Relaxed point defects in MgZn2P2 (P-3m1)

Each is one defect in a periodic cell, named by the atoms that it adds and removes. Nearby atoms may have rearranged, and its site needn't be the most stable one. Unless it was free, the lattice is the bulk crystal's, which may come from another functional.

P in place of one Zn atom (Mg12P25Zn23, charge +3), relaxed in r2SCAN:
60
Lattice="7.8431 0 -6.4841 -3.9215 6.7923 -6.4841 3.9215 6.7923 6.4841" pbc="T T T"
Zn 3.964 4.503 -8.875
Zn 6.007 7.89 -8.664
Zn 1.874 7.872 -8.631
P 3.935 9.068 -8.314
P 1.993 5.608 -8.099
P 5.909 5.65 -8.013
Mg 5.813 3.386 -6.56
Mg 0.101 6.636 -6.57
Mg 3.912 6.631 -6.451
Mg 6.03 10.257 -6.454
P 1.885 7.924 -4.974
P 5.883 7.872 -4.981
P 3.943 11.35 -4.98
P 3.885 4.486 -4.907
P -0.054 4.553 -4.884
P 7.868 11.307 -4.898
P 6.067 1.238 -4.788
P 7.824 4.289 -4.815
P -2.171 8.012 -4.805
Zn 3.908 9.048 -4.188
Zn 1.938 5.649 -4.112
Zn 5.847 5.597 -4.118
Zn 7.836 9.034 -4.114
Zn -0.054 9.093 -4.115
Zn 5.926 12.439 -4.113
P 7.827 2.249 -4.027
Zn 3.944 2.272 -4.033
Zn -1.999 5.672 -4.032
Zn 1.998 7.949 -2.452
Zn 5.867 7.965 -2.453
Zn 1.96 1.138 -2.369
Zn 0.027 4.533 -2.361
Zn 3.882 4.537 -2.395
Zn 9.81 7.944 -2.371
Zn 3.924 11.302 -2.441
Zn 0.03 11.385 -2.403
Zn 7.837 4.654 -2.174
P 0.01 2.271 -1.575
P 1.959 5.703 -1.581
P 5.827 5.693 -1.624
P 7.838 9.041 -1.584
P 0.062 9.124 -1.618
P 3.932 9.069 -1.623
P 2.008 12.468 -1.583
P 3.901 2.284 -1.531
P 9.828 5.691 -1.533
Mg 1.981 3.469 -0.078
Mg 7.661 6.793 -0.104
Mg 0.079 6.964 -0.101
Mg 0.047 13.524 -0.078
Mg 5.746 3.494 0.038
Mg 3.892 6.83 -0.008
Mg 2.003 10.198 -0.013
Mg 5.867 10.153 -0.006
P 3.889 4.557 1.583
P 1.924 7.846 1.592
P 5.927 7.936 1.59
Zn 1.923 5.603 2.444
Zn 5.884 5.665 2.368
Zn 3.904 9.036 2.388

P in place of one Zn atom (Mg12P25Zn23, charge +2, atomic moments summing to 0.5 μB), relaxed in r2SCAN:
60
Lattice="7.8431 0 -6.4841 -3.9215 6.7923 -6.4841 3.9215 6.7923 6.4841" pbc="T T T"
Zn 3.951 4.518 -8.873
Zn 1.897 7.889 -8.7
Zn 5.978 7.904 -8.72
P 3.935 9.062 -8.203
P 1.982 5.627 -8.087
P 5.908 5.655 -8.033
Mg 5.828 3.401 -6.556
Mg 0.063 6.692 -6.541
Mg 3.914 6.701 -6.468
Mg 5.968 10.227 -6.46
P 3.933 11.337 -4.953
P 7.832 4.355 -4.851
P -0.036 4.54 -4.898
P 3.899 4.506 -4.91
P 1.888 7.92 -4.949
P 5.876 7.885 -4.946
P 7.855 11.306 -4.903
P 6.007 1.208 -4.843
P -2.113 7.984 -4.849
Zn 3.897 9.043 -4.157
P 7.823 2.241 -4.054
Zn 3.931 2.276 -4.058
Zn 5.865 5.611 -4.103
Zn -1.992 5.665 -4.063
Zn 1.946 5.652 -4.114
Zn 7.833 9.037 -4.112
Zn -0.051 9.083 -4.104
Zn 5.914 12.446 -4.11
Zn 1.962 1.14 -2.374
Zn 0.022 4.539 -2.38
Zn 3.902 4.543 -2.391
Zn 1.982 7.939 -2.421
Zn 9.811 7.944 -2.376
Zn 5.872 7.959 -2.418
Zn 3.926 11.312 -2.424
Zn 0.025 11.363 -2.389
Zn 7.844 4.623 -2.23
P 0.01 2.278 -1.586
P 1.963 5.692 -1.58
P 5.85 5.69 -1.6
P 0.048 9.103 -1.595
P 3.926 9.071 -1.611
P 7.844 9.051 -1.579
P 1.996 12.467 -1.581
P 3.908 2.284 -1.546
P 9.826 5.688 -1.544
Mg 1.984 3.453 -0.071
Mg 7.727 6.79 -0.071
Mg 0.046 6.898 -0.064
Mg 0.032 13.536 -0.072
Mg 5.805 3.453 0.027
Mg 3.902 6.823 -0.002
Mg 1.987 10.189 -0.006
Mg 5.871 10.168 -0.002
P 3.901 4.543 1.581
P 1.927 7.859 1.587
P 5.91 7.929 1.585
Zn 1.94 5.608 2.427
Zn 5.881 5.661 2.37
Zn 3.909 9.038 2.383

Mg in place of one P atom (Mg13P23Zn24, charge +1), loosely relaxed in r2SCAN:
60
Lattice="7.8431 0 -6.4841 -3.9215 6.7923 -6.4841 3.9215 6.7923 6.4841" pbc="T T T"
Zn 1.98 7.833 -8.984
Zn 3.983 4.496 -8.883
Zn 5.8 7.827 -8.921
P 5.982 5.589 -8.07
P 2.013 5.652 -8.075
Mg 3.841 8.88 -7.258
Mg 4.023 6.207 -6.464
Mg 0.029 6.796 -6.51
Mg 6.114 10.498 -6.468
Mg 6.038 3.357 -6.408
P 2.049 7.951 -5.081
P 5.759 7.957 -5.141
P 5.913 1.107 -4.93
P 0.038 4.504 -4.937
P -1.963 7.9 -4.924
P 7.896 11.323 -4.873
P 3.902 11.356 -4.887
P 3.917 4.4 -4.832
P 7.82 4.399 -4.695
Zn 1.99 5.692 -4.156
Zn 0.022 9.041 -4.223
Zn 7.778 9.014 -4.196
Zn 3.921 2.148 -4.08
Zn -1.877 5.646 -4.146
Zn 5.893 5.651 -4.107
Zn 3.894 9.117 -4.09
Zn 5.883 12.418 -4.118
Zn 7.859 2.14 -3.796
Zn 1.949 7.97 -2.452
Zn 5.815 8.051 -2.491
Zn 0.078 4.492 -2.435
Zn 9.809 7.983 -2.404
Zn -0.013 11.361 -2.398
Zn 3.918 11.399 -2.372
Zn 1.998 1.169 -2.336
Zn 3.92 4.545 -2.333
Zn 7.789 4.423 -1.953
P 5.832 5.845 -1.652
P -0.077 9.07 -1.682
P 0.045 2.265 -1.576
P 4.056 2.261 -1.569
P 1.96 5.714 -1.606
P 9.823 5.754 -1.573
P 7.817 9.048 -1.637
P 3.886 9.147 -1.611
P 1.958 12.487 -1.56
Mg 0.018 6.829 -0.063
Mg 0.028 0.042 -0.005
Mg 5.671 3.81 0.01
Mg 3.895 6.848 -0.034
Mg 7.804 6.852 -0.021
Mg 5.887 10.123 -0.001
Mg 1.953 10.198 -0.028
Mg 1.858 3.424 0.095
P 3.855 4.563 1.587
P 1.922 7.906 1.554
P 5.855 7.903 1.592
Zn 1.861 5.657 2.432
Zn 5.856 5.67 2.428
Zn 3.901 9.036 2.373

Mg in place of one P atom (Mg13P23Zn24, charge +3), loosely relaxed in r2SCAN:
60
Lattice="7.8431 0 -6.4841 -3.9215 6.7923 -6.4841 3.9215 6.7923 6.4841" pbc="T T T"
Zn 3.972 4.508 -8.879
Zn 1.968 7.937 -8.864
Zn 5.912 7.931 -8.868
P 1.967 5.661 -8.174
P 5.915 5.689 -8.042
Mg 3.911 9.053 -6.861
Mg 3.887 6.226 -6.482
Mg 0.035 6.732 -6.548
Mg 6.391 10.439 -6.492
Mg 5.932 3.32 -6.443
P 2.043 7.959 -5.088
P 5.787 7.979 -5.094
P 3.898 11.223 -5.103
P 3.886 4.407 -4.86
P 0.022 4.516 -4.922
P 7.942 11.368 -4.851
P 5.93 1.146 -4.847
P 7.814 4.452 -4.848
P -2.012 7.966 -4.819
Zn 1.959 5.682 -4.156
Zn 5.844 5.672 -4.213
Zn 0.026 9.059 -4.222
Zn 5.862 12.418 -4.222
Zn 3.896 2.146 -4.1
Zn -1.861 5.694 -4.096
Zn 7.801 9.054 -4.149
Zn 3.91 9.056 -3.986
Zn 7.828 2.261 -3.804
Zn 1.95 1.127 -2.424
Zn 0.027 4.501 -2.404
Zn 3.869 4.529 -2.403
Zn 7.845 4.552 -2.408
Zn 1.977 7.929 -2.434
Zn 9.801 7.936 -2.418
Zn 5.873 7.985 -2.426
Zn 3.911 11.311 -2.442
Zn 0.02 11.385 -2.419
P 5.88 5.689 -1.703
P 0.023 9.094 -1.683
P 0.018 2.241 -1.594
P 3.94 2.248 -1.572
P 1.95 5.697 -1.618
P 9.798 5.653 -1.582
P 7.842 9.044 -1.614
P 3.915 9.088 -1.579
P 1.994 12.458 -1.629
Mg 0.039 6.846 -0.058
Mg 7.799 6.808 -0.063
Mg 0.04 0.083 0.039
Mg 1.877 3.372 0.039
Mg 5.411 3.734 -0.024
Mg 3.862 6.817 -0.012
Mg 5.891 10.134 -0.002
Mg 1.997 10.232 -0.006
P 5.863 7.879 1.541
P 3.818 4.583 1.601
P 1.913 7.934 1.557
Zn 5.879 5.624 2.325
Zn 1.868 5.703 2.366
Zn 3.91 9.028 2.356

Mg in place of one P atom (Mg13P23Zn24, charge -1), loosely relaxed in r2SCAN:
60
Lattice="7.8431 0 -6.4841 -3.9215 6.7923 -6.4841 3.9215 6.7923 6.4841" pbc="T T T"
Zn 1.859 7.936 -9.376
Zn 3.974 4.59 -8.951
Zn 5.701 7.905 -8.51
P 6.068 5.533 -8.144
P 2.151 5.899 -8.073
Mg 3.385 8.647 -7.537
Mg 1.987 3.434 -6.52
Mg 6.039 3.355 -6.521
Mg 0.004 6.894 -6.486
Mg 5.883 10.167 -6.483
Mg 4.366 6.341 -6.441
P 5.737 1.042 -5.224
P 0.021 4.529 -4.971
P 1.992 7.994 -5.024
P 7.844 11.318 -4.964
P 7.811 4.437 -4.864
P 3.92 4.483 -4.853
P 5.895 7.9 -4.872
P -2.02 7.956 -4.864
P 3.896 11.331 -4.814
Zn 3.865 2.211 -4.248
Zn -1.935 5.701 -4.165
Zn 1.985 5.728 -4.2
Zn 5.887 12.447 -4.194
Zn -0.035 9.03 -4.104
Zn 3.939 9.065 -4.114
Zn 7.846 9.064 -4.112
Zn 5.97 5.614 -3.996
Zn 7.815 2.246 -3.733
Zn 0.146 4.48 -2.484
Zn 1.998 7.986 -2.46
Zn 2.047 1.169 -2.373
Zn 9.815 7.928 -2.352
Zn 5.916 8.032 -2.372
Zn 3.933 4.548 -2.35
Zn -0.011 11.319 -2.315
Zn 4.04 11.458 -2.306
Zn 7.732 4.283 -1.853
P 0.089 2.245 -1.634
P 4.06 2.284 -1.613
P 2.006 5.721 -1.622
P 9.779 5.653 -1.594
P 5.843 5.81 -1.562
P 0.02 9.038 -1.612
P 3.951 9.172 -1.595
P 7.889 9.157 -1.601
P 1.997 12.491 -1.548
Mg 0.043 0.044 -0.011
Mg 0.065 6.72 -0.002
Mg 7.759 6.766 -0.038
Mg 3.878 6.859 -0.012
Mg 1.942 10.153 -0.036
Mg 1.885 3.361 0.055
Mg 5.683 3.8 0.125
P 3.835 4.555 1.632
P 1.929 7.898 1.582
P 5.82 7.895 1.566
Zn 3.892 9.046 2.348
Zn 1.832 5.617 2.464
Zn 5.842 5.665 2.473

Mg in place of one P atom (Mg13P23Zn24, charge -3), loosely relaxed in r2SCAN:
60
Lattice="7.8431 0 -6.4841 -3.9215 6.7923 -6.4841 3.9215 6.7923 6.4841" pbc="T T T"
Zn 2.008 8.085 -9.331
Zn 3.959 4.614 -8.955
Zn 5.781 8.024 -8.532
P 6.047 5.621 -8.162
P 2.063 5.832 -8.098
Mg 3.574 8.707 -7.483
Mg 6.028 3.318 -6.507
Mg 4.24 6.313 -6.483
Mg 0.021 6.924 -6.54
Mg 5.954 10.21 -6.526
P 5.69 1.009 -5.215
P 0.009 4.537 -4.983
P 7.816 4.461 -4.95
P -1.996 7.954 -4.994
P 7.829 11.332 -4.959
P 3.91 4.455 -4.88
P 5.859 7.895 -4.916
P 1.925 7.957 -4.926
P 3.873 11.294 -4.859
Zn 3.857 2.167 -4.236
Zn -1.948 5.744 -4.177
Zn 1.975 5.702 -4.17
Zn 3.895 9.037 -4.147
Zn 7.809 9.063 -4.135
Zn 5.84 12.46 -4.139
Zn 5.976 5.605 -4.042
Zn -0.071 8.994 -4.043
Zn 8.059 2.404 -3.567
Zn 0.105 4.499 -2.474
Zn 1.975 1.156 -2.389
Zn 3.929 4.532 -2.377
Zn 1.981 7.952 -2.431
Zn 5.931 7.993 -2.406
Zn 9.813 7.974 -2.388
Zn -0.006 11.333 -2.356
Zn 4.03 11.374 -2.344
Zn 7.833 4.284 -1.772
P 3.948 2.26 -1.692
P 0.035 2.276 -1.649
P 2.001 5.681 -1.603
P 5.878 5.747 -1.6
P 9.827 5.733 -1.614
P 3.951 9.081 -1.6
P 7.884 9.166 -1.607
P 1.995 12.476 -1.592
P 0.087 9.087 -1.545
Mg 5.874 10.237 -0.094
Mg 0.001 0.064 -0.024
Mg 1.879 3.37 -0.016
Mg 0.028 6.742 -0.004
Mg 3.886 6.831 -0.041
Mg 7.733 6.759 -0.039
Mg 1.986 10.193 -0.045
Mg 5.626 3.638 0.052
P 5.78 7.885 1.536
P 3.828 4.522 1.601
P 1.914 7.916 1.564
Zn 3.876 9.064 2.33
Zn 1.827 5.627 2.435
Zn 5.847 5.633 2.411

Mg in place of one P atom (Mg13P23Zn24, charge +2, atomic moments summing to 0.4 μB), loosely relaxed in r2SCAN:
60
Lattice="7.8431 0 -6.4841 -3.9215 6.7923 -6.4841 3.9215 6.7923 6.4841" pbc="T T T"
Zn 3.978 4.501 -8.866
Zn 1.972 7.902 -8.879
Zn 5.806 7.897 -8.815
P 5.967 5.619 -8.056
P 1.974 5.651 -8.135
Mg 3.879 9.03 -6.984
Mg 3.965 6.254 -6.513
Mg 0.013 6.762 -6.533
Mg 6.345 10.446 -6.478
Mg 5.97 3.334 -6.445
P 2.039 7.962 -5.1
P 5.792 7.994 -5.102
P 3.916 11.265 -5.046
P 5.935 1.145 -4.855
P 3.904 4.42 -4.871
P 0.025 4.509 -4.938
P 7.815 4.437 -4.799
P -1.993 7.947 -4.838
P 7.936 11.363 -4.847
Zn 1.969 5.687 -4.179
Zn 5.87 5.678 -4.189
Zn 7.807 9.044 -4.154
Zn 0.021 9.057 -4.214
Zn 5.865 12.426 -4.177
Zn 3.904 2.159 -4.108
Zn -1.855 5.692 -4.096
Zn 3.896 9.072 -4.027
Zn 7.843 2.226 -3.793
Zn 1.965 7.943 -2.45
Zn 5.85 8.028 -2.452
Zn 1.961 1.133 -2.421
Zn 0.06 4.481 -2.427
Zn 3.881 4.54 -2.405
Zn 9.807 7.934 -2.412
Zn 3.908 11.348 -2.449
Zn 0.004 11.369 -2.419
Zn 7.771 4.452 -2.255
P 5.839 5.777 -1.7
P -0.014 9.073 -1.685
P 0.031 2.233 -1.595
P 3.956 2.257 -1.586
P 1.954 5.703 -1.627
P 9.784 5.66 -1.582
P 7.84 9.04 -1.613
P 3.897 9.122 -1.598
P 1.975 12.466 -1.617
Mg 5.485 3.769 -0.06
Mg 0.035 6.821 -0.057
Mg 7.791 6.804 -0.062
Mg 0.045 0.072 0.029
Mg 3.873 6.831 -0.037
Mg 5.888 10.147 -0.008
Mg 1.98 10.222 -0.018
Mg 1.876 3.375 0.052
P 5.864 7.887 1.543
P 3.831 4.58 1.586
P 1.919 7.918 1.553
Zn 5.879 5.633 2.337
Zn 1.861 5.677 2.394
Zn 3.908 9.026 2.353

Mg in place of one P atom (Mg13P23Zn24, charge -2, atomic moments summing to 0.4 μB), loosely relaxed in r2SCAN:
60
Lattice="7.8431 0 -6.4841 -3.9215 6.7923 -6.4841 3.9215 6.7923 6.4841" pbc="T T T"
Zn 1.943 8.03 -9.351
Zn 3.962 4.6 -8.956
Zn 5.754 7.959 -8.534
P 6.056 5.572 -8.153
P 2.101 5.867 -8.096
Mg 3.508 8.682 -7.499
Mg 1.968 3.444 -6.557
Mg 6.039 3.323 -6.512
Mg 4.292 6.309 -6.473
Mg 0.008 6.905 -6.521
Mg 5.946 10.195 -6.523
P 5.695 1.02 -5.223
P 0.009 4.536 -4.98
P 1.967 7.974 -4.99
P 7.834 11.325 -4.963
P 7.818 4.442 -4.908
P 3.908 4.462 -4.871
P 5.872 7.897 -4.912
P -2.012 7.961 -4.925
P 3.88 11.314 -4.852
Zn 3.851 2.18 -4.236
Zn -1.944 5.728 -4.169
Zn 1.977 5.719 -4.194
Zn 5.855 12.455 -4.163
Zn -0.04 9.009 -4.088
Zn 3.92 9.06 -4.137
Zn 7.826 9.061 -4.129
Zn 5.972 5.605 -4.037
Zn 7.939 2.328 -3.637
Zn 0.127 4.49 -2.48
Zn 2 7.977 -2.457
Zn 1.998 1.151 -2.392
Zn 3.924 4.537 -2.373
Zn 5.926 8.01 -2.407
Zn 9.819 7.963 -2.381
Zn -0.015 11.326 -2.351
Zn 4.03 11.421 -2.336
Zn 7.797 4.292 -1.763
P 3.977 2.267 -1.661
P 0.063 2.265 -1.647
P 2.003 5.708 -1.621
P 9.81 5.71 -1.612
P 5.861 5.773 -1.599
P 0.066 9.062 -1.592
P 3.958 9.128 -1.606
P 7.883 9.157 -1.611
P 1.988 12.477 -1.576
Mg 0.011 0.058 -0.017
Mg 1.878 3.368 0.012
Mg 0.044 6.731 -0.008
Mg 3.882 6.847 -0.038
Mg 7.732 6.775 -0.042
Mg 1.962 10.176 -0.049
Mg 5.629 3.705 0.069
P 5.791 7.889 1.543
P 3.825 4.539 1.604
P 1.92 7.912 1.563
Zn 3.881 9.058 2.334
Zn 1.828 5.628 2.445
Zn 5.84 5.644 2.426

Zn in place of one P atom (Mg12P23Zn25, charge +1), relaxed in r2SCAN:
60
Lattice="7.8431 0 -6.4841 -3.9215 6.7923 -6.4841 3.9215 6.7923 6.4841" pbc="T T T"
Zn 1.955 7.819 -9
Zn 5.803 7.817 -8.965
Zn 3.971 4.51 -8.835
P 1.999 5.657 -8.074
P 5.944 5.622 -8.034
Zn 3.896 9.133 -8.038
Mg 3.945 6.584 -6.461
Mg 0.046 6.762 -6.524
Mg 5.951 3.395 -6.43
Mg 5.933 10.349 -6.442
P 5.865 1.09 -4.956
P -1.917 7.84 -4.975
P 1.982 7.912 -4.977
P 5.828 7.935 -5.018
P 0.022 4.487 -4.925
P 3.912 4.484 -4.887
P 3.908 11.343 -4.887
P 7.867 11.306 -4.877
P 7.831 4.386 -4.647
Zn 0 9.041 -4.175
Zn 7.873 2.053 -4.115
Zn 3.911 2.234 -4.096
Zn -1.909 5.596 -4.117
Zn 1.964 5.659 -4.118
Zn 5.876 5.659 -4.101
Zn 7.808 9.029 -4.145
Zn 3.884 9.076 -4.136
Zn 5.885 12.403 -4.121
Zn 5.823 8.038 -2.454
Zn 0.048 4.515 -2.413
Zn 3.923 4.541 -2.361
Zn 1.925 7.947 -2.42
Zn 9.819 7.975 -2.385
Zn -0.01 11.332 -2.421
Zn 3.912 11.371 -2.391
Zn 1.993 1.154 -2.349
Zn 7.803 4.673 -2.062
P -0.111 9.071 -1.651
P 0.049 2.279 -1.555
P 4.056 2.267 -1.59
P 1.954 5.688 -1.566
P 9.864 5.745 -1.56
P 5.803 5.829 -1.601
P 3.871 9.135 -1.603
P 7.831 9.05 -1.602
P 1.957 12.469 -1.586
Mg 5.863 3.571 0.015
Mg 0.007 6.843 -0.041
Mg 3.901 6.845 -0.004
Mg 7.781 6.851 0.004
Mg 5.884 10.144 0.005
Mg 1.94 10.199 -0.018
Mg 0.033 13.577 -0.023
Mg 1.926 3.433 0.062
P 3.898 4.527 1.549
P 1.935 7.896 1.571
P 5.865 7.914 1.604
Zn 1.927 5.64 2.411
Zn 5.853 5.658 2.395
Zn 3.904 9.032 2.388

Zn in place of one P atom (Mg12P23Zn25, charge +3), relaxed in r2SCAN:
60
Lattice="7.8431 0 -6.4841 -3.9215 6.7923 -6.4841 3.9215 6.7923 6.4841" pbc="T T T"
Zn 6.078 7.837 -8.921
Zn 1.818 7.862 -8.94
Zn 3.948 4.526 -8.849
P 1.979 5.682 -8.097
P 5.893 5.684 -8.011
Zn 3.936 9.023 -7.968
Mg 5.855 3.377 -6.457
Mg 0.039 6.732 -6.508
Mg -3.882 6.782 -6.468
Mg 3.901 6.554 -6.368
Mg 6.098 10.302 -6.391
P 1.977 7.933 -4.988
P 5.844 7.944 -4.992
P 3.914 11.295 -5.002
P 5.877 1.136 -4.87
P 0.001 4.511 -4.893
P 3.888 4.476 -4.871
P 7.832 4.497 -4.864
P 7.884 11.329 -4.862
P -1.976 7.938 -4.823
Zn 7.815 2.257 -4.159
Zn 5.872 12.41 -4.151
Zn 3.867 2.226 -4.102
Zn -1.924 5.634 -4.092
Zn 1.94 5.664 -4.109
Zn 5.836 5.675 -4.148
Zn 7.828 9.042 -4.109
Zn 0.029 9.09 -4.15
Zn 3.909 9.058 -4.112
Zn 7.852 4.689 -2.467
Zn 1.942 1.121 -2.404
Zn 0.021 4.501 -2.379
Zn 3.893 4.534 -2.372
Zn 1.967 7.933 -2.42
Zn 9.794 7.935 -2.374
Zn 5.865 7.973 -2.417
Zn 3.914 11.318 -2.433
Zn 0.023 11.367 -2.395
P 3.939 2.264 -1.554
P 9.815 5.631 -1.563
P 1.951 5.691 -1.581
P 5.889 5.661 -1.633
P 0.013 9.113 -1.604
P 3.913 9.086 -1.6
P 7.834 9.052 -1.577
P 1.987 12.458 -1.586
P 0.016 2.242 -1.547
Mg 1.95 3.416 0.018
Mg 3.89 6.826 0.002
Mg 7.78 6.797 -0.033
Mg 0.043 6.86 -0.018
Mg 2.001 10.208 0.017
Mg 5.871 10.153 0.015
Mg 5.67 3.52 0.09
P 3.883 4.564 1.586
P 1.941 7.923 1.591
P 5.858 7.904 1.569
Zn 1.954 5.688 2.373
Zn 5.887 5.654 2.364
Zn 3.908 9.034 2.398

Zn in place of one P atom (Mg12P23Zn25, charge -1), relaxed in r2SCAN:
60
Lattice="7.8431 0 -6.4841 -3.9215 6.7923 -6.4841 3.9215 6.7923 6.4841" pbc="T T T"
Zn 1.985 8.011 -8.994
Zn 3.934 4.569 -8.885
Zn 5.872 7.884 -8.636
P 5.978 5.561 -8.054
P 1.997 5.742 -8.075
Zn 3.924 9.084 -8.046
Mg 1.983 3.409 -6.51
Mg 5.932 3.377 -6.466
Mg 4.037 6.681 -6.528
Mg -0.015 6.823 -6.516
Mg 5.853 10.179 -6.546
P 5.744 1.051 -5.066
P 1.989 7.937 -5.016
P -0.001 4.502 -4.94
P 3.915 4.501 -4.891
P 5.889 7.897 -4.908
P 3.904 11.313 -4.875
P 7.83 11.31 -4.926
P -1.987 7.885 -4.844
P 7.825 4.415 -4.743
Zn 1.962 5.681 -4.175
Zn 3.928 9.058 -4.151
Zn 7.712 2.083 -4.072
Zn 3.89 2.226 -4.105
Zn -1.956 5.631 -4.104
Zn 5.894 5.642 -4.063
Zn -0.009 9.025 -4.112
Zn 7.837 9.054 -4.123
Zn 5.861 12.442 -4.109
Zn 2.034 7.954 -2.454
Zn 1.957 1.142 -2.373
Zn 0.069 4.501 -2.429
Zn 3.901 4.546 -2.362
Zn 5.896 8.025 -2.405
Zn 9.827 7.974 -2.365
Zn -0.009 11.308 -2.391
Zn 3.945 11.381 -2.367
Zn 7.774 4.599 -2.091
P 0.043 2.279 -1.566
P 3.909 2.276 -1.589
P 1.96 5.709 -1.602
P 9.85 5.727 -1.582
P 5.801 5.808 -1.568
P 0.102 9.047 -1.613
P 3.942 9.127 -1.596
P 7.865 9.109 -1.597
P 1.955 12.471 -1.58
Mg 5.858 3.515 -0.08
Mg 1.931 3.369 0.046
Mg 0.023 6.766 0.003
Mg 7.777 6.801 -0.02
Mg 3.889 6.853 -0.008
Mg 1.955 10.174 -0.034
Mg 0.01 13.579 -0.011
P 3.897 4.503 1.551
P 1.939 7.887 1.585
P 5.839 7.907 1.581
Zn 1.933 5.61 2.43
Zn 5.858 5.634 2.382
Zn 3.901 9.035 2.375

Zn in place of one P atom (Mg12P23Zn25, charge -3), relaxed in r2SCAN:
60
Lattice="7.8431 0 -6.4841 -3.9215 6.7923 -6.4841 3.9215 6.7923 6.4841" pbc="T T T"
Zn 3.927 4.586 -8.866
Zn 2.04 8.007 -8.806
Zn 5.813 7.989 -8.75
P 5.942 5.64 -8.097
P 1.939 5.659 -8.039
Zn 3.925 9.059 -7.897
Mg 5.823 10.156 -6.552
Mg 7.828 0.043 -6.491
Mg 5.933 3.39 -6.49
Mg 7.792 6.778 -6.481
Mg 0.002 6.855 -6.499
Mg 3.919 6.863 -6.536
Mg 2.023 10.14 -6.536
P 5.825 1.081 -5.006
P 7.825 4.538 -4.973
P -1.951 7.903 -4.99
P -0.008 4.516 -4.916
P 3.927 4.522 -4.917
P 7.813 11.321 -4.924
P 1.918 7.901 -4.822
P 5.878 7.893 -4.833
P 3.909 11.311 -4.837
Zn 3.936 2.225 -4.128
Zn 1.969 5.642 -4.092
Zn 5.922 5.63 -4.052
Zn -1.977 5.691 -4.108
Zn 3.905 9.034 -4.127
Zn 7.825 9.063 -4.105
Zn 5.859 12.478 -4.061
Zn -0.055 9.001 -4.037
Zn 7.837 2.242 -3.869
Zn 1.942 1.142 -2.387
Zn 0.034 4.533 -2.389
Zn 3.959 4.538 -2.38
Zn 9.825 7.973 -2.386
Zn -0.002 11.316 -2.371
Zn 7.873 4.439 -2.267
Zn 1.997 7.928 -2.338
Zn 5.914 7.948 -2.34
Zn 3.925 11.329 -2.349
P 0.014 2.29 -1.598
P 3.873 2.268 -1.625
P 1.997 5.652 -1.561
P 9.846 5.741 -1.613
P 3.95 9.069 -1.55
P 7.88 9.115 -1.574
P 1.954 12.469 -1.575
P 5.891 5.708 -1.543
P 0.071 9.062 -1.538
Mg 1.938 3.366 0
Mg 7.875 6.738 -0.007
Mg 3.933 6.792 -0.012
Mg 1.97 10.189 -0.012
Mg 5.883 10.199 -0.018
P 3.905 4.48 1.574
P 1.942 7.912 1.571
P 5.85 7.898 1.568
Zn 1.925 5.617 2.382
Zn 5.86 5.623 2.382
Zn 3.905 9.046 2.363

Zn in place of one P atom (Mg12P23Zn25, charge +2, atomic moments summing to 0.5 μB), relaxed in r2SCAN:
60
Lattice="7.8431 0 -6.4841 -3.9215 6.7923 -6.4841 3.9215 6.7923 6.4841" pbc="T T T"
Zn 1.856 7.84 -8.956
Zn 5.902 7.847 -8.912
Zn 3.967 4.519 -8.833
P 1.985 5.668 -8.089
P 5.933 5.644 -8.023
Zn 3.897 9.074 -7.983
Mg 0.035 6.749 -6.508
Mg -3.878 6.781 -6.482
Mg 5.898 3.388 -6.45
Mg 3.939 6.573 -6.431
Mg 6.048 10.32 -6.41
P 1.987 7.927 -4.994
P 5.842 7.952 -5.006
P 3.918 11.323 -4.952
P 5.888 1.123 -4.891
P 0.012 4.498 -4.909
P 3.898 4.485 -4.883
P -1.942 7.888 -4.891
P 7.886 11.321 -4.864
P 7.827 4.456 -4.767
Zn 0.02 9.058 -4.162
Zn 3.888 2.234 -4.104
Zn 7.861 2.172 -4.134
Zn -1.908 5.621 -4.09
Zn 1.951 5.668 -4.119
Zn 5.846 5.679 -4.134
Zn 7.825 9.038 -4.118
Zn 3.901 9.07 -4.124
Zn 5.886 12.407 -4.137
Zn 1.961 1.135 -2.378
Zn 0.035 4.497 -2.389
Zn 3.903 4.543 -2.37
Zn 1.949 7.937 -2.424
Zn 9.803 7.941 -2.376
Zn 5.845 8.015 -2.431
Zn 0.012 11.34 -2.408
Zn 3.908 11.339 -2.42
Zn 7.805 4.664 -2.294
P 3.976 2.271 -1.571
P 1.95 5.689 -1.577
P 9.83 5.667 -1.561
P 5.837 5.761 -1.623
P 7.836 9.05 -1.581
P -0.042 9.079 -1.63
P 3.89 9.111 -1.601
P 1.973 12.464 -1.588
P 0.027 2.25 -1.549
Mg 1.945 3.416 0.033
Mg 5.769 3.553 0.034
Mg 0.027 6.844 -0.027
Mg 3.896 6.832 -0.005
Mg 7.781 6.811 -0.019
Mg 1.97 10.202 -0.002
Mg 5.871 10.153 0.011
P 3.896 4.541 1.565
P 1.939 7.908 1.584
P 5.863 7.911 1.583
Zn 1.944 5.657 2.387
Zn 5.872 5.657 2.373
Zn 3.904 9.033 2.394
